Relaxed crystal structures

Mn2ScWO6 (P1), relaxed in r2SCAN+U:
{"group": "P1", "cell": {"a": 5.302, "b": 5.325, "c": 5.593, "alpha": 61.62, "beta": 62.66, "gamma": 60.35}, "sites": [["Mn", "1a", 0, 0, 0], ["Mn", "1a", 0.495, 0.5192, 0.5006], ["Sc", "1a", 0.7779, 0.7925, 0.6574], ["W", "1a", 0.2781, 0.2997, 0.1461], ["O", "1a", 0.0651, 0.4114, 0.8775], ["O", "1a", 0.1545, 0.9337, 0.3598], ["O", "1a", 0.3986, 0.6701, 0.8599], ["O", "1a", 0.5248, 0.1925, 0.3591], ["O", "1a", 0.6462, 0.0784, 0.8723], ["O", "1a", 0.9109, 0.5703, 0.3551]]}

Mn2VWO6 (P1), relaxed in r2SCAN+U:
{"group": "P1", "cell": {"a": 5.229, "b": 5.257, "c": 5.491, "alpha": 61.99, "beta": 61.93, "gamma": 60.68}, "sites": [["Mn", "1a", 0, 0, 0], ["Mn", "1a", 0.492, 0.5117, 0.5072], ["V", "1a", 0.7751, 0.7921, 0.6585], ["W", "1a", 0.2749, 0.2911, 0.1576], ["O", "1a", 0.0532, 0.4164, 0.8945], ["O", "1a", 0.1445, 0.9239, 0.383], ["O", "1a", 0.4116, 0.6575, 0.8801], ["O", "1a", 0.5208, 0.1681, 0.3841], ["O", "1a", 0.6448, 0.0576, 0.8834], ["O", "1a", 0.9103, 0.5647, 0.3795]]}

MgMn8V3W4O24 (R3), relaxed in r2SCAN+U:
{"group": "R3", "cell": {"a": 10.528, "c": 13.812}, "sites": [["Mn", "3a", 0, 0, 0.287], ["Mn", "9b", 0.4969, -0.0037, 0.2943], ["Mn", "3a", 0, 0, 0.7961], ["Mn", "9b", 0.5002, 0.0026, 0.7969], ["Mg", "3a", 0, 0, 0.5138], ["V", "9b", 0.4992, -0.001, 0.5132], ["W", "3a", 0, 0, 1.0134], ["W", "9b", 0.5016, 0, 1.0122], ["O", "9b", 0.9784, 0.8377, 0.0869], ["O", "9b", 0.4763, 0.8358, 0.0816], ["O", "9b", 0.9728, 0.3276, 0.0861], ["O", "9b", 0.4732, 0.3265, 0.0875], ["O", "9b", 0.1836, 0.0359, 0.5875], ["O", "9b", 0.673, 0.0234, 0.5856], ["O", "9b", 0.1791, 0.5304, 0.5921], ["O", "9b", 0.67, 0.5266, 0.5865]]}

NiFe4W3O16 (C2), relaxed in r2SCAN+U:
{"group": "C2", "cell": {"a": 9.184, "b": 11.248, "c": 6.833, "beta": 133}, "sites": [["Ni", "2a", 0, 0.0874, 0], ["W", "2a", 0, 0.5853, 0], ["W", "4c", 0.2649, 0.4206, 0.5321], ["Fe", "4c", 0.2302, 0.3258, 0.0069], ["Fe", "2b", 0, 0.6683, 0.5], ["Fe", "2b", 0, 0.1649, 0.5], ["O", "4c", 0.9342, 0.058, 0.6491], ["O", "4c", 0.9567, 0.5574, 0.6871], ["O", "4c", 0.2105, 0.9392, 0.1827], ["O", "4c", 0.196, 0.4469, 0.1794], ["O", "4c", 0.2295, 0.1975, 0.1776], ["O", "4c", 0.2089, 0.6875, 0.1567], ["O", "4c", 0.4531, 0.8158, 0.6517], ["O", "4c", 0.4627, 0.3159, 0.6666]]}

MnFe4W3O16 (C2), relaxed in r2SCAN+U:
{"group": "C2", "cell": {"a": 9.303, "b": 11.34, "c": 6.837, "beta": 133.38}, "sites": [["Fe", "2a", 0, 0.089, 0], ["W", "2a", 0, 0.576, 0], ["W", "4c", 0.2634, 0.4061, 0.5305], ["Fe", "4c", 0.2369, 0.3198, 0.0086], ["Fe", "2b", 0, 0.6563, 0.5], ["Mn", "2b", 0, 0.1502, 0.5], ["O", "4c", 0.9349, 0.0407, 0.6706], ["O", "4c", 0.953, 0.5456, 0.682], ["O", "4c", 0.2112, 0.9224, 0.1811], ["O", "4c", 0.2006, 0.4363, 0.184], ["O", "4c", 0.225, 0.184, 0.1694], ["O", "4c", 0.1992, 0.6778, 0.1425], ["O", "4c", 0.4564, 0.8074, 0.6638], ["O", "4c", 0.4603, 0.3016, 0.6593]]}

Mn3FeRuW3O16 (C2), relaxed in r2SCAN+U:
{"group": "C2", "cell": {"a": 9.408, "b": 11.395, "c": 6.958, "beta": 133.91}, "sites": [["Ru", "2a", 0, 0.0805, 0], ["W", "2a", 0, 0.5886, 0], ["W", "4c", 0.2583, 0.4119, 0.5103], ["Mn", "4c", 0.2423, 0.3323, 0.0024], ["Fe", "2b", 0, 0.6598, 0.5], ["Mn", "2b", 0, 0.1614, 0.5], ["O", "4c", 0.9471, 0.052, 0.678], ["O", "4c", 0.9558, 0.5564, 0.6872], ["O", "4c", 0.202, 0.9451, 0.1881], ["O", "4c", 0.1997, 0.4494, 0.1922], ["O", "4c", 0.2144, 0.184, 0.1676], ["O", "4c", 0.1997, 0.688, 0.1458], ["O", "4c", 0.4473, 0.8148, 0.6424], ["O", "4c", 0.4532, 0.3079, 0.644]]}

Mn6Fe2W3O18 (P1), relaxed in r2SCAN+U:
{"group": "P1", "cell": {"a": 5.61, "b": 7.669, "c": 9.025, "alpha": 66.79, "beta": 105.57, "gamma": 84.1}, "sites": [["Mn", "1a", 0.722, 0.361, 0], ["Mn", "1a", 0.3945, 0.6774, 0.3449], ["Mn", "1a", 0.0504, 0.0076, 0.6716], ["Mn", "1a", 0.2889, 0.6189, 0.0209], ["Mn", "1a", 0.939, 0.9688, 0.3177], ["Mn", "1a", 0.6209, 0.2967, 0.6761], ["Fe", "1a", 0.2814, 0.1281, 0.0053], ["Fe", "1a", 0.972, 0.4699, 0.3407], ["W", "1a", 0.6946, 0.8382, -0.0116], ["W", "1a", 0.3838, 0.1497, 0.3576], ["W", "1a", 0.0252, 0.5222, 0.6726], ["O", "1a", 0.5723, 0.157, 0.211], ["O", "1a", 0.2479, 0.4743, 0.5499], ["O", "1a", 0.9344, 0.8168, 0.8934], ["O", "1a", 0.2917, 0.4455, 0.8802], ["O", "1a", 0.9447, 0.769, 0.2169], ["O", "1a", 0.6316, 0.128, 0.5433], ["O", "1a", 0.6196, 0.1078, 0.9226], ["O", "1a", 0.2758, 0.44, 0.256], ["O", "1a", 0.9829, 0.7836, 0.5765], ["O", "1a", 0.4178, 0.835, 0.8277], ["O", "1a", 0.0785, 0.1802, 0.132], ["O", "1a", 0.7652, 0.5061, 0.4773], ["O", "1a", 0.7116, 0.5482, 0.1135], ["O", "1a", 0.3677, 0.8954, 0.4235], ["O", "1a", 0.0571, 0.2065, 0.7766], ["O", "1a", 0.4161, 0.85, 0.1108], ["O", "1a", 0.0825, 0.181, 0.4306], ["O", "1a", 0.7682, 0.5017, 0.7656]]}

LiMn4FeW2O12 (P1), relaxed in r2SCAN+U:
{"group": "P1", "cell": {"a": 7.642, "b": 7.663, "c": 9.011, "alpha": 113.11, "beta": 113.05, "gamma": 85.77}, "sites": [["Mn", "1a", 0.5415, 0.5415, 0.361], ["Mn", "1a", 0.7931, 0.2992, 0.8657], ["Mn", "1a", 0.0408, 0.0497, 0.37], ["Mn", "1a", 0.2859, 0.79, 0.8623], ["Mn", "1a", 0.9641, 0.9676, 0.6562], ["Mn", "1a", 0.2122, 0.7196, 0.1591], ["Mn", "1a", 0.4595, 0.4651, 0.6386], ["Mn", "1a", 0.7116, 0.2134, 0.131], ["Fe", "1a", 0.2195, 0.226, 0.158], ["Fe", "1a", 0.4662, 0.9633, 0.6502], ["Li", "1a", 0.7018, 0.7013, 0.131], ["Li", "1a", 0.9554, 0.4695, 0.6397], ["W", "1a", 0.2691, 0.2895, 0.8507], ["W", "1a", 0.5372, 0.0209, 0.3496], ["W", "1a", 0.7798, 0.7679, 0.8604], ["W", "1a", 0.0115, 0.538, 0.3574], ["O", "1a", 0.2107, 0.524, 0.2671], ["O", "1a", 0.4633, 0.2832, 0.7721], ["O", "1a", 0.7205, 0.0503, 0.2785], ["O", "1a", 0.9636, 0.7877, 0.7754], ["O", "1a", 0.4577, 0.2765, 0.3948], ["O", "1a", 0.7075, 0.0248, 0.8873], ["O", "1a", 0.9745, 0.79, 0.4108], ["O", "1a", 0.2291, 0.5408, 0.9168], ["O", "1a", 0.433, 0.3048, 0.083], ["O", "1a", 0.6856, 0.0651, 0.5851], ["O", "1a", 0.942, 0.8173, 0.0873], ["O", "1a", 0.1873, 0.5562, 0.5775], ["O", "1a", 0.2883, 0.9907, 0.7602], ["O", "1a", 0.5319, 0.7532, 0.2632], ["O", "1a", 0.7789, 0.498, 0.7593], ["O", "1a", 0.034, 0.2364, 0.2552], ["O", "1a", 0.0654, 0.2165, 0.6283], ["O", "1a", 0.3114, 0.9695, 0.1211], ["O", "1a", 0.5589, 0.7155, 0.6068], ["O", "1a", 0.8196, 0.4626, 0.1169], ["O", "1a", 0.0715, 0.2105, 0.9157], ["O", "1a", 0.3167, 0.9637, 0.4188], ["O", "1a", 0.5626, 0.7158, 0.9012], ["O", "1a", 0.8141, 0.4624, 0.402]]}

Li2CoMn7Fe2W4O24 (P1), relaxed in r2SCAN+U:
{"group": "P1", "cell": {"a": 7.634, "b": 7.641, "c": 8.996, "alpha": 113.12, "beta": 113.2, "gamma": 85.8}, "sites": [["Mn", "1a", 0.5415, 0.5415, 0.361], ["Co", "1a", 0.7963, 0.2984, 0.8663], ["Mn", "1a", 0.0422, 0.0493, 0.3693], ["Mn", "1a", 0.2867, 0.7908, 0.8621], ["Mn", "1a", 0.9636, 0.9683, 0.6558], ["Mn", "1a", 0.2146, 0.7209, 0.1594], ["Mn", "1a", 0.4613, 0.4644, 0.6396], ["Mn", "1a", 0.7112, 0.2131, 0.1293], ["Fe", "1a", 0.2181, 0.2264, 0.1551], ["Fe", "1a", 0.4701, 0.9653, 0.6528], ["Li", "1a", 0.7029, 0.6995, 0.1309], ["Li", "1a", 0.9544, 0.4694, 0.6392], ["W", "1a", 0.2704, 0.291, 0.8499], ["W", "1a", 0.5393, 0.0235, 0.3514], ["W", "1a", 0.7819, 0.7672, 0.8611], ["W", "1a", 0.0127, 0.5374, 0.3558], ["O", "1a", 0.2128, 0.5255, 0.2671], ["O", "1a", 0.468, 0.2869, 0.7761], ["O", "1a", 0.7221, 0.0523, 0.2796], ["O", "1a", 0.9644, 0.7859, 0.774], ["O", "1a", 0.4594, 0.2788, 0.3955], ["O", "1a", 0.7122, 0.0276, 0.8878], ["O", "1a", 0.9739, 0.79, 0.4091], ["O", "1a", 0.2312, 0.543, 0.9169], ["O", "1a", 0.4319, 0.3048, 0.0828], ["O", "1a", 0.6888, 0.0716, 0.5891], ["O", "1a", 0.9449, 0.8201, 0.089], ["O", "1a", 0.189, 0.5574, 0.5769], ["O", "1a", 0.2893, 0.9928, 0.7608], ["O", "1a", 0.5348, 0.755, 0.2654], ["O", "1a", 0.7828, 0.4962, 0.765], ["O", "1a", 0.0361, 0.2371, 0.2559], ["O", "1a", 0.0675, 0.2179, 0.6272], ["O", "1a", 0.3127, 0.9706, 0.1216], ["O", "1a", 0.5617, 0.7154, 0.6083], ["O", "1a", 0.8222, 0.4594, 0.1116], ["O", "1a", 0.0674, 0.2143, 0.9145], ["O", "1a", 0.3198, 0.9654, 0.4209], ["O", "1a", 0.5646, 0.7194, 0.9029], ["O", "1a", 0.8139, 0.4626, 0.3992]]}

NaMn4FeW2O12 (P1), relaxed in r2SCAN+U:
{"group": "P1", "cell": {"a": 9.36, "b": 9.361, "c": 9.176, "alpha": 80.55, "beta": 80.58, "gamma": 116.31}, "sites": [["Mn", "1a", 0.5415, 0.5415, 0.8195], ["Mn", "1a", 0.2124, 0.8802, 0.8168], ["Mn", "1a", 0.8848, 0.2224, 0.8163], ["Mn", "1a", 0.0495, 0.0526, 0.308], ["Mn", "1a", 0.3899, 0.719, 0.3183], ["Mn", "1a", 0.7162, 0.3918, 0.3178], ["Mn", "1a", 0.9658, 0.9774, 0.6682], ["Mn", "1a", 0.6358, 0.302, 0.6744], ["Mn", "1a", 0.3006, 0.6269, 0.6808], ["Mn", "1a", 0.4593, 0.473, 0.1804], ["Mn", "1a", 0.7946, 0.1342, 0.1788], ["Mn", "1a", 0.1423, 0.7985, 0.1779], ["Fe", "1a", 0.5511, 0.892, 0.9294], ["Fe", "1a", 0.7283, 0.7283, 0.4249], ["Fe", "1a", 0.0569, 0.3886, 0.4201], ["Na", "1a", 0.2149, 0.2154, 0.9255], ["Na", "1a", 0.8771, 0.5471, 0.9311], ["Na", "1a", 0.3774, 0.0459, 0.4291], ["W", "1a", 0.2871, 0.2809, 0.568], ["W", "1a", 0.9551, 0.6197, 0.5741], ["W", "1a", 0.6124, 0.9504, 0.5752], ["W", "1a", 0.7873, 0.7877, 0.0651], ["W", "1a", 0.1107, 0.4517, 0.0682], ["W", "1a", 0.4518, 0.1239, 0.0768], ["O", "1a", 0.4985, 0.277, 0.8903], ["O", "1a", 0.1602, 0.6143, 0.8952], ["O", "1a", 0.8258, 0.9514, 0.8939], ["O", "1a", 0.9785, 0.7693, 0.3885], ["O", "1a", 0.3135, 0.4485, 0.3928], ["O", "1a", 0.6605, 0.1058, 0.4006], ["O", "1a", 0.3122, 0.4475, 0.0297], ["O", "1a", 0.9881, 0.7933, 0.0237], ["O", "1a", 0.6534, 0.1096, 0.0124], ["O", "1a", 0.8109, 0.9312, 0.5235], ["O", "1a", 0.1558, 0.6207, 0.5172], ["O", "1a", 0.4913, 0.2925, 0.5157], ["O", "1a", 0.3373, 0.4258, 0.6953], ["O", "1a", 1.012, 0.7692, 0.6891], ["O", "1a", 0.6726, 0.0879, 0.7065], ["O", "1a", 0.8305, 0.9215, 0.2106], ["O", "1a", 0.1674, 0.585, 0.2124], ["O", "1a", 0.5199, 0.2722, 0.1911], ["O", "1a", 0.043, 0.2539, 0.6152], ["O", "1a", 0.7149, 0.5776, 0.6108], ["O", "1a", 0.3864, 0.8899, 0.631], ["O", "1a", 0.548, 0.7573, 0.1147], ["O", "1a", 0.8851, 0.406, 0.1399], ["O", "1a", 0.2254, 0.066, 0.1291], ["O", "1a", 0.184, 0.1187, 0.462], ["O", "1a", 0.8679, 0.4302, 0.465], ["O", "1a", 0.5309, 0.7559, 0.4802], ["O", "1a", 0.681, 0.6099, 0.9828], ["O", "1a", 0.0114, 0.2711, 0.9822], ["O", "1a", 0.3645, 0.9298, 0.96], ["O", "1a", 0.1931, 0.0924, 0.7394], ["O", "1a", 0.8609, 0.4326, 0.743], ["O", "1a", 0.5364, 0.7643, 0.7772], ["O", "1a", 0.6875, 0.6052, 0.2679], ["O", "1a", 0.0268, 0.2608, 0.2728], ["O", "1a", 0.3778, 0.9292, 0.2419]]}

NaNiMn12Fe3W6O36 (P1), relaxed in r2SCAN+U:
{"group": "P1", "cell": {"a": 9.29, "b": 9.302, "c": 9.08, "alpha": 80.68, "beta": 80.53, "gamma": 115.48}, "sites": [["Mn", "1a", 0.5415, 0.5415, 0.8195], ["Mn", "1a", 0.1979, 0.8737, 0.8222], ["Mn", "1a", 0.8781, 0.2256, 0.8234], ["Mn", "1a", 0.0429, 0.0476, 0.31], ["Mn", "1a", 0.3794, 0.7162, 0.3196], ["Mn", "1a", 0.7086, 0.3825, 0.311], ["Mn", "1a", 0.9534, 0.9785, 0.6766], ["Mn", "1a", 0.6331, 0.3022, 0.6705], ["Mn", "1a", 0.2968, 0.6274, 0.6779], ["Mn", "1a", 0.4479, 0.4687, 0.1795], ["Mn", "1a", 0.7945, 0.1228, 0.1792], ["Mn", "1a", 0.13, 0.7954, 0.1823], ["Fe", "1a", 0.5463, 0.884, 0.9315], ["Fe", "1a", 0.725, 0.7283, 0.4208], ["Fe", "1a", 0.043, 0.3849, 0.4243], ["Ni", "1a", 0.23, 0.2358, 0.9218], ["Na", "1a", 0.3731, 0.0466, 0.4293], ["W", "1a", 0.276, 0.2771, 0.5717], ["W", "1a", 0.9449, 0.6193, 0.5873], ["W", "1a", 0.6045, 0.949, 0.5755], ["W", "1a", 0.7813, 0.7696, 0.0637], ["W", "1a", 0.0968, 0.4497, 0.0659], ["W", "1a", 0.4432, 0.1173, 0.0745], ["O", "1a", 0.479, 0.2683, 0.8856], ["O", "1a", 0.1593, 0.6111, 0.8919], ["O", "1a", 0.8085, 0.9387, 0.8996], ["O", "1a", 0.9705, 0.7673, 0.3913], ["O", "1a", 0.3049, 0.4445, 0.3992], ["O", "1a", 0.6513, 0.1025, 0.3973], ["O", "1a", 0.3008, 0.4297, 0.0285], ["O", "1a", 0.9863, 0.788, 0.0253], ["O", "1a", 0.6446, 0.1055, 0.0164], ["O", "1a", 0.8041, 0.9299, 0.5239], ["O", "1a", 0.1443, 0.6149, 0.5184], ["O", "1a", 0.48, 0.2873, 0.5192], ["O", "1a", 0.3237, 0.4183, 0.7093], ["O", "1a", 0.0107, 0.7785, 0.6888], ["O", "1a", 0.6667, 0.0863, 0.707], ["O", "1a", 0.8194, 0.9092, 0.2135], ["O", "1a", 0.1576, 0.579, 0.2096], ["O", "1a", 0.5051, 0.2644, 0.1923], ["O", "1a", 0.0325, 0.2516, 0.6198], ["O", "1a", 0.7085, 0.5777, 0.6118], ["O", "1a", 0.3788, 0.8904, 0.6325], ["O", "1a", 0.5333, 0.7429, 0.1178], ["O", "1a", 0.8754, 0.3927, 0.1257], ["O", "1a", 0.2126, 0.0728, 0.1137], ["O", "1a", 0.1732, 0.1091, 0.4756], ["O", "1a", 0.8546, 0.4249, 0.4655], ["O", "1a", 0.5228, 0.7529, 0.4795], ["O", "1a", 0.6781, 0.5983, 0.9811], ["O", "1a", 0.0192, 0.2558, 0.9796], ["O", "1a", 0.3595, 0.926, 0.9606], ["O", "1a", 0.1828, 0.0983, 0.7613], ["O", "1a", 0.8529, 0.4345, 0.7503], ["O", "1a", 0.5307, 0.7608, 0.7759], ["O", "1a", 0.6804, 0.5956, 0.2678], ["O", "1a", 0.0173, 0.2556, 0.277], ["O", "1a", 0.3568, 0.9257, 0.2441]]}

NaNiMn12Fe3W6O36 (P1), relaxed in r2SCAN+U:
{"group": "P1", "cell": {"a": 8.844, "b": 8.809, "c": 10.405, "alpha": 89.91, "beta": 90.21, "gamma": 120.1}, "sites": [["Mn", "1a", 0.736, 0.774, 0.213], ["Mn", "1a", 0.2333, 0.9618, 0.2151], ["Mn", "1a", 0.2618, 0.2218, 0.7918], ["Mn", "1a", 0.781, 0.0434, 0.7977], ["Mn", "1a", 0.7164, 0.6019, 0.555], ["Mn", "1a", 0.4011, 0.0991, 0.5524], ["Mn", "1a", 0.9391, 0.5553, 0.1357], ["Mn", "1a", 0.4366, 0.372, 0.1417], ["Mn", "1a", 0.3686, 0.9319, 0.8866], ["Mn", "1a", 0.5799, 0.6361, 0.8906], ["Mn", "1a", 0.5981, 0.8927, 0.4582], ["Mn", "1a", 0.1065, 0.7045, 0.4648], ["Fe", "1a", 0.289, 0.3878, 0.4616], ["Fe", "1a", 0.6367, 0.0689, 0.1306], ["Fe", "1a", 0.0645, 0.4393, 0.8833], ["Ni", "1a", 0.8974, 0.2954, 0.5564], ["Na", "1a", 0.9689, 0.7381, 0.8006], ["W", "1a", 0.0064, 0.0116, 0.015], ["W", "1a", 0.0044, 0.0048, 0.4969], ["W", "1a", 0.6738, 0.3299, 0.3426], ["W", "1a", 0.6691, 0.3329, 0.844], ["W", "1a", 0.3424, 0.6591, 0.6761], ["W", "1a", 0.3373, 0.6648, 0.1748], ["O", "1a", 0.0597, 0.2048, 0.4002], ["O", "1a", 0.8059, 0.8456, 0.402], ["O", "1a", 0.1754, 0.9698, 0.4047], ["O", "1a", 0.9781, 0.8105, 0.5962], ["O", "1a", 0.2175, 0.1831, 0.5992], ["O", "1a", 0.8593, 0.0516, 0.6069], ["O", "1a", 0.6861, 0.516, 0.7437], ["O", "1a", 0.4803, 0.1557, 0.7471], ["O", "1a", 0.8497, 0.3164, 0.7441], ["O", "1a", 0.6434, 0.1297, 0.9481], ["O", "1a", 0.8759, 0.4805, 0.9481], ["O", "1a", 0.5269, 0.3681, 0.9569], ["O", "1a", 0.3795, 0.8757, 0.0766], ["O", "1a", 0.1703, 0.5262, 0.054], ["O", "1a", 0.5124, 0.6406, 0.0802], ["O", "1a", 0.3413, 0.5053, 0.2916], ["O", "1a", 0.5394, 0.8625, 0.2655], ["O", "1a", 0.1633, 0.6844, 0.2701], ["O", "1a", 0.1904, 0.1632, 0.1193], ["O", "1a", 0.8266, 0.0152, 0.1107], ["O", "1a", 0.9806, 0.8173, 0.1147], ["O", "1a", 0.824, 0.8565, 0.8952], ["O", "1a", 0.1703, 0.9956, 0.8986], ["O", "1a", 0.0314, 0.2058, 0.8992], ["O", "1a", 0.8556, 0.4854, 0.4607], ["O", "1a", 0.4968, 0.3474, 0.4426], ["O", "1a", 0.6514, 0.152, 0.4646], ["O", "1a", 0.4907, 0.1657, 0.2285], ["O", "1a", 0.8132, 0.2969, 0.2243], ["O", "1a", 0.7015, 0.5218, 0.241], ["O", "1a", 0.5249, 0.8291, 0.776], ["O", "1a", 0.177, 0.6674, 0.7884], ["O", "1a", 0.3276, 0.4823, 0.7918], ["O", "1a", 0.1573, 0.4828, 0.5636], ["O", "1a", 0.494, 0.6296, 0.5565], ["O", "1a", 0.3518, 0.8362, 0.5624]]}
